Relaxed structures: Sr3Si5

One point defect at a time was put into Sr3Si5: Si vacancy (3-fold site); Si vacancy (8-fold site). The perfect cell has 48 atoms. Its lattice was held, and the atoms relaxed.

Sr3Si5 (P31m), relaxed in r2SCAN:
{"group": "P31m", "cell": {"a": 7.192, "c": 4.548}, "sites": [["Si", "2b", "1/3", "2/3", 0.5], ["Si", "3c", 0, 0.6597, 0.5001], ["Sr", "3c", 0, 0.3282, 0.9999]]}

Sr3Si5 (P31m), relaxed in PBEsol:
{"group": "P31m", "cell": {"a": 7.118, "c": 4.469}, "sites": [["Si", "2b", "1/3", "2/3", 0.5001], ["Si", "3c", 0, 0.3346, 0.4999], ["Sr", "3c", 0, 0.6706, 0.0001]]}

Sr3Si5 (P31m), relaxed in r2SCAN+SOC:
{"group": "P31m", "cell": {"a": 7.191, "c": 4.548}, "sites": [["Si", "2b", "1/3", "2/3", 0.5], ["Si", "3c", 0, 0.3403, 0.4999], ["Sr", "3c", 0, 0.6718, 0.0001]]}

A neutral Si vacancy (3-fold site) in Sr3Si5 (P31m), 48-atom cell, relaxed in r2SCAN:
{"group": "R3", "cell": {"a": 12.456, "c": 27.291}, "sites": [["Si", "3a", 0, 0, 0.0831], ["Si", "3a", 0, 0, 0.25], ["Si", "3a", 0, 0, 0.417], ["Si", "3a", 0, 0, 0.75], ["Si", "3a", 0, 0, 0.9168], ["Si", "9b", 0.0003, 0.3335, 0.4167], ["Si", "9b", 0.0106, 0.3401, 0.9166], ["Si", "9b", 0.2102, 0.441, 0.2501], ["Si", "9b", 0.2132, 0.4482, 0.5832], ["Si", "9b", 0.2167, 0.7707, 0.9167], ["Si", "9b", 0.2188, 0.105, 0.4173], ["Si", "9b", 0.2192, 0.1053, 0.7501], ["Si", "9b", 0.2193, 0.4472, 0.7491], ["Sr", "9b", 0.1061, 0.8815, 0.8332], ["Sr", "9b", 0.1061, 0.881, 0.9999], ["Sr", "9b", 0.1075, 0.8861, 0.6631], ["Sr", "9b", 0.1077, 0.8861, 0.5037], ["Sr", "9b", 0.1088, 0.5552, 0.8338], ["Sr", "9b", 0.109, 0.5552, 0.9997]]}

A neutral Si vacancy (3-fold site) in Sr3Si5 (P31m), 48-atom cell, relaxed in PBEsol:
{"group": "R3", "cell": {"a": 12.329, "c": 26.816}, "sites": [["Si", "3a", 0, 0, 0.0832], ["Si", "3a", 0, 0, 0.4175], ["Si", "3a", 0, 0, 0.5834], ["Si", "3a", 0, 0, 0.7494], ["Si", "3a", 0, 0, 0.9167], ["Si", "9b", 0.0002, 0.3335, 0.0834], ["Si", "9b", 0.0087, 0.3391, 0.5833], ["Si", "9b", 0.2133, 0.7691, 0.5832], ["Si", "9b", 0.2153, 0.44, 0.9168], ["Si", "9b", 0.2161, 0.4458, 0.2499], ["Si", "9b", 0.2211, 0.1096, 0.084], ["Si", "9b", 0.2215, 0.1098, 0.4168], ["Si", "9b", 0.2215, 0.4449, 0.4158], ["Sr", "9b", 0.1071, 0.8825, 0.6666], ["Sr", "9b", 0.1072, 0.883, 0.4999], ["Sr", "9b", 0.1092, 0.8876, 0.3309], ["Sr", "9b", 0.1092, 0.8875, 0.1694], ["Sr", "9b", 0.1098, 0.5551, 0.4999], ["Sr", "9b", 0.1099, 0.555, 0.6669]]}

A neutral Si vacancy (3-fold site) in Sr3Si5 (P31m), 48-atom cell, relaxed in r2SCAN+SOC:
{"group": "R3", "cell": {"a": 12.456, "c": 27.29}, "sites": [["Si", "3a", 0, 0, 0.0831], ["Si", "3a", 0, 0, 0.25], ["Si", "3a", 0, 0, 0.417], ["Si", "3a", 0, 0, 0.75], ["Si", "3a", 0, 0, 0.9168], ["Si", "9b", 0.0004, 0.3335, 0.4167], ["Si", "9b", 0.0106, 0.34, 0.9166], ["Si", "9b", 0.2101, 0.4408, 0.2501], ["Si", "9b", 0.2133, 0.4482, 0.5832], ["Si", "9b", 0.2167, 0.7707, 0.9166], ["Si", "9b", 0.2188, 0.105, 0.4174], ["Si", "9b", 0.2192, 0.1053, 0.7501], ["Si", "9b", 0.2193, 0.4472, 0.7491], ["Sr", "9b", 0.1061, 0.8815, 0.8331], ["Sr", "9b", 0.1061, 0.881, 0.9999], ["Sr", "9b", 0.1075, 0.8861, 0.6631], ["Sr", "9b", 0.1077, 0.886, 0.5037], ["Sr", "9b", 0.1089, 0.5552, 0.8338], ["Sr", "9b", 0.1091, 0.5552, 0.9997]]}

A neutral Si vacancy (8-fold site) in Sr3Si5 (P31m), 48-atom cell, relaxed in r2SCAN:
47
Lattice="7.1916 0 9.0969 -3.5958 6.2281 9.0969 -3.5958 -6.2281 9.0969" pbc="T T T"
Sr 2.42 0 4.414
Sr -1.181 -2.046 4.538
Sr -1.181 2.046 4.538
Si 4.764 0 6.722
Si 1.229 -2.109 6.786
Si -2.454 0 6.845
Si 1.229 2.109 6.786
Si -2.364 -4.106 6.858
Si -2.364 4.106 6.858
Sr -1.174 -2.022 9.109
Sr 2.399 0 9.063
Sr -1.174 2.022 9.109
Si 0.048 -4.053 11.372
Si -2.339 -4.019 11.367
Si -3.65 -2.055 11.382
Si 1.211 -1.99 11.365
Si 3.578 -2.044 11.363
Si -2.499 0 11.384
Si 4.78 0 11.362
Si 1.211 1.99 11.365
Si 3.578 2.044 11.363
Si -3.65 2.055 11.382
Si -2.339 4.019 11.367
Si 0.048 4.053 11.372
Sr 2.398 -4.104 13.624
Sr -1.179 -2.025 13.64
Sr -1.179 2.025 13.64
Sr 2.398 4.104 13.624
Sr -4.859 0 13.691
Sr 2.385 0 13.65
Si 0.006 -4.156 15.922
Si -3.593 -2.084 15.927
Si 1.221 -2.122 15.923
Si 3.595 -2.076 15.907
Si -3.593 2.084 15.927
Si 1.221 2.122 15.923
Si 3.595 2.076 15.907
Si 0.006 4.156 15.922
Si -2.446 0 15.997
Sr 2.416 -4.183 18.201
Sr -1.201 -2.13 18.21
Sr 2.319 0 18.187
Sr -1.201 2.13 18.21
Sr 2.416 4.183 18.201
Sr -4.774 0 18.321
Si 1.163 -2.12 20.472
Si 1.163 2.12 20.472

A neutral Si vacancy (8-fold site) in Sr3Si5 (P31m), 48-atom cell, relaxed in PBEsol:
47
Lattice="7.1179 0 8.9385 -3.559 6.1643 8.9385 -3.559 -6.1643 8.9385" pbc="T T T"
Sr 2.389 0 4.357
Sr -1.176 -2.034 4.46
Sr -1.176 2.034 4.46
Si 4.761 0 6.619
Si -2.364 -4.104 6.731
Si 1.194 -2.049 6.675
Si -2.384 0 6.719
Si 1.194 2.049 6.675
Si -2.364 4.104 6.731
Sr -1.168 -2.007 8.94
Sr 2.383 0 8.904
Sr -1.168 2.007 8.94
Si -2.332 -4.019 11.172
Si 0.047 -4.021 11.169
Si -3.601 -2.032 11.181
Si 3.542 -2.024 11.171
Si 1.173 -1.942 11.172
Si -2.41 0 11.181
Si 4.768 0 11.167
Si 1.173 1.942 11.172
Si -3.601 2.032 11.181
Si 3.542 2.024 11.171
Si -2.332 4.019 11.172
Si 0.047 4.021 11.169
Sr 2.375 -4.071 13.387
Sr -1.172 -2.009 13.411
Sr -4.792 0 13.444
Sr 2.367 0 13.42
Sr -1.172 2.009 13.411
Sr 2.375 4.071 13.387
Si 0.004 -4.113 15.638
Si 1.184 -2.063 15.647
Si 3.558 -2.056 15.635
Si 1.184 2.063 15.647
Si 3.558 2.056 15.635
Si 0.004 4.113 15.638
Si -3.558 -2.062 15.651
Si -2.374 0 15.708
Si -3.558 2.062 15.651
Sr 2.385 -4.133 17.883
Sr -1.188 -2.1 17.896
Sr 2.311 0 17.872
Sr -1.188 2.1 17.896
Sr 2.385 4.133 17.883
Sr -4.727 0 17.983
Si 1.143 -2.069 20.112
Si 1.143 2.069 20.112

A neutral Si vacancy (8-fold site) in Sr3Si5 (P31m), 48-atom cell, relaxed in r2SCAN+SOC:
47
Lattice="7.1915 0 9.0967 -3.5957 6.228 9.0967 -3.5957 -6.228 9.0967" pbc="T T T"
Sr 2.42 0 4.414
Sr -1.181 -2.046 4.538
Sr -1.181 2.046 4.538
Si 4.764 0 6.721
Si 1.229 -2.11 6.786
Si -2.454 0 6.843
Si 1.229 2.11 6.786
Si -2.364 -4.106 6.858
Si -2.364 4.106 6.858
Sr -1.174 -2.022 9.108
Sr 2.398 0 9.063
Sr -1.174 2.022 9.108
Si 0.048 -4.053 11.372
Si -2.339 -4.019 11.367
Si -3.65 -2.055 11.382
Si 1.211 -1.99 11.364
Si 3.578 -2.044 11.363
Si -2.499 0 11.385
Si 4.78 0 11.362
Si 1.211 1.99 11.364
Si 3.578 2.044 11.363
Si -3.65 2.055 11.382
Si -2.339 4.019 11.367
Si 0.048 4.053 11.372
Sr 2.398 -4.103 13.624
Sr -1.179 -2.025 13.64
Sr -1.179 2.025 13.64
Sr 2.398 4.103 13.624
Sr -4.859 0 13.69
Sr 2.385 0 13.65
Si 0.006 -4.156 15.922
Si -3.593 -2.084 15.926
Si 1.221 -2.122 15.923
Si 3.595 -2.077 15.907
Si -3.593 2.084 15.926
Si 1.221 2.122 15.923
Si 3.595 2.077 15.907
Si 0.006 4.156 15.922
Si -2.447 0 15.997
Sr 2.416 -4.183 18.201
Sr -1.201 -2.13 18.21
Sr 2.319 0 18.187
Sr -1.201 2.13 18.21
Sr 2.416 4.183 18.201
Sr -4.774 0 18.321
Si 1.163 -2.121 20.471
Si 1.163 2.121 20.471
